Relaxed surfaces of AsNaCa2Lu2S4 (C2/m)

Miller indices refer to the conventional cell with roughly a = 13.4 Å, b = 4.0 Å, c = 9.7 Å, beta = 119.8°. A slab's termination, or an adsorbate's site, needn't be the most stable one. Unless it was free, the lattice is the bulk crystal's, which may come from another functional.

A (31-2) slab (4 As, 8 Ca, 8 Lu, 4 Na and 16 S atoms), relaxed in r2SCAN:
40
Lattice="8.8443 0 0 0.0746 8.9841 0 0 0 23.942" pbc="T T F"
As 8.912 8.958 7.499
S 3.674 7.389 7.611
Ca 7.914 2.719 7.704
S 7.104 5.522 7.689
S 5.22 1.633 7.843
S 1.817 3.5 7.835
Na 4.453 4.547 7.754
Ca 1.01 6.259 7.761
Lu 2.601 0.852 7.908
Lu 6.276 8.053 7.906
S 2.687 0.977 10.503
Lu 1.725 3.545 10.536
Ca 7.029 5.346 10.504
Na 3.578 7.115 10.504
S 6.207 8.132 10.52
Ca 0.107 8.895 10.527
Lu 5.334 1.787 10.556
As 7.951 2.622 10.553
S 0.947 6.154 10.639
S 4.356 4.292 10.681
S 5.222 1.769 13.303
S 1.813 3.631 13.261
Na 2.591 0.808 13.439
Ca 7.984 2.577 13.438
Lu 4.444 4.379 13.406
As 7.062 5.302 13.389
Lu 0.835 6.136 13.386
S 3.482 6.946 13.439
Ca 6.137 8.012 13.415
S 8.88 8.775 13.422
Lu 3.568 7.071 16.034
Lu 8.812 8.854 16.036
S 4.352 4.423 16.107
S 0.949 6.29 16.099
Ca 5.159 1.664 16.181
Na 1.716 3.376 16.188
Ca 7.099 5.204 16.238
S 2.495 0.535 16.331
S 7.91 2.401 16.254
As 6.176 7.95 16.443

A (101) slab (4 As, 8 Ca, 8 Lu, 4 Na and 16 S atoms), relaxed in r2SCAN:
40
Lattice="3.9716 0 0 0 20.1591 0 0 0 23.889" pbc="T T F"
S 0 0.062 7.621
S 0 3.708 7.64
Na 1.986 18.049 7.637
Ca 1.986 5.908 7.673
As 0 7.937 7.679
S 0 12.156 7.656
Ca 1.986 9.949 7.788
S 0 15.751 7.818
Lu 1.986 1.84 7.926
Lu 1.986 13.939 7.967
Lu 0 7.905 10.422
Ca 0 3.958 10.522
S 1.986 5.979 10.53
S 1.986 14.062 10.506
S 1.986 17.811 10.512
Ca 0 19.905 10.454
As 1.986 1.84 10.598
Na 0 11.803 10.554
Lu 0 15.963 10.56
S 1.986 9.747 10.658
S 0 7.952 13.231
Lu 1.986 1.737 13.329
Na 1.986 5.897 13.335
As 0 15.86 13.291
S 0 3.637 13.383
S 0 11.72 13.359
Ca 1.986 13.742 13.367
Ca 1.986 17.954 13.435
S 0 20.047 13.377
Lu 1.986 9.795 13.467
Lu 0 3.761 15.922
Lu 0 15.86 15.963
S 1.986 1.949 16.071
Ca 0 7.751 16.101
S 1.986 5.543 16.233
As 1.986 9.762 16.21
Ca 0 11.791 16.216
S 1.986 13.992 16.249
S 1.986 17.637 16.268
Na 0 19.809 16.252

A (001) slab (4 As, 8 Ca, 8 Lu, 4 Na and 16 S atoms), relaxed in r2SCAN:
40
Lattice="7.0123 0 0 2.2495 7.6181 0 0 0 32.0719" pbc="T T F"
Na 5.137 0.57 7.677
S 7.342 1.941 8.428
S 8.454 5.82 8.427
Lu 2.18 3.52 9.439
Lu 3.345 7.273 9.49
S 3.441 1.066 9.917
S 4.5 4.87 10.048
Ca 5.802 2.452 10.801
Ca 6.91 6.218 10.81
As 7.002 0.009 11.879
As 1.123 3.804 11.865
Ca 2.379 1.37 12.737
Ca 3.497 5.178 12.742
S 5.892 6.546 13.545
S 4.763 2.732 13.552
Lu 5.848 0.345 14.332
Lu 6.973 4.152 14.329
S 0.966 1.787 15.225
S 2.086 5.594 15.234
Na 3.457 3.115 16.039
Na 4.586 6.933 16.033
S 4.827 0.643 16.847
S 5.957 4.455 16.838
Lu 6.958 2.086 17.74
Lu 8.082 5.897 17.743
S 2.15 3.503 18.526
S 3.28 7.317 18.52
Ca 3.415 1.061 19.334
Ca 4.546 4.871 19.33
As 5.803 2.422 20.193
As 6.92 6.244 20.207
Ca 1.133 3.83 21.262
Ca 9.253 7.597 21.271
S 3.543 5.178 22.024
S 2.352 1.364 22.155
Lu 4.698 2.776 22.582
Lu 5.863 6.528 22.633
S 5.464 0.49 23.644
S 6.602 4.229 23.645
Na 0.656 1.861 24.395

A (201) slab (6 As, 12 Ca, 12 Lu, 6 Na and 24 S atoms), relaxed in r2SCAN:
60
Lattice="7.9433 0 0 1.9858 14.3258 0 0 0 27.0925" pbc="T T F"
Na 7.943 3.887 7.662
S 1.962 2.118 8.19
S 5.982 2.117 8.19
Lu 7.945 0.402 8.731
Lu 3.971 0.455 8.674
S 3.984 12.936 8.732
S 7.932 12.936 8.732
Ca 1.981 10.862 9.264
Ca 5.963 10.867 9.265
As 3.972 8.884 9.549
As 7.943 8.853 9.536
Ca 2.01 6.928 9.992
Ca 5.934 6.929 9.993
S 7.943 4.779 10.282
S 3.972 4.779 10.363
Lu 2.006 2.992 10.809
Lu 5.937 2.991 10.808
S 3.972 1.099 11.131
S 7.944 1.101 11.167
Na 3.976 13.226 11.611
Na 7.94 13.229 11.613
S 1.982 11.229 12.114
S 5.961 11.227 12.114
Lu 7.944 9.375 12.249
Lu 3.971 9.384 12.256
S 1.986 7.518 12.737
S 5.957 7.519 12.738
Ca 3.972 5.497 13.132
Ca 7.943 5.502 13.123
As 1.977 3.441 13.546
As 5.966 3.441 13.546
Ca 3.971 1.385 13.961
Ca 7.944 1.38 13.97
S 3.972 13.689 14.355
S 7.943 13.69 14.356
Lu 1.985 11.833 14.844
Lu 5.958 11.824 14.837
S 3.968 9.981 14.979
S 7.947 9.979 14.979
Na 1.989 7.979 15.48
Na 5.954 7.982 15.482
S 7.943 5.781 15.926
S 3.972 5.783 15.961
Lu 2.006 3.891 16.284
Lu 5.937 3.891 16.284
S 3.971 2.103 16.73
S 7.943 2.103 16.81
Ca 3.995 14.279 17.1
Ca 7.919 14.28 17.101
As 5.957 12.324 17.544
As 1.986 12.356 17.557
Ca 3.967 10.341 17.828
Ca 7.948 10.346 17.828
Lu 3.972 6.427 18.418
Lu 7.942 6.48 18.362
S 1.997 8.272 18.36
S 5.945 8.272 18.361
S 1.961 4.765 18.902
S 5.982 4.764 18.902
Na 7.943 2.995 19.43
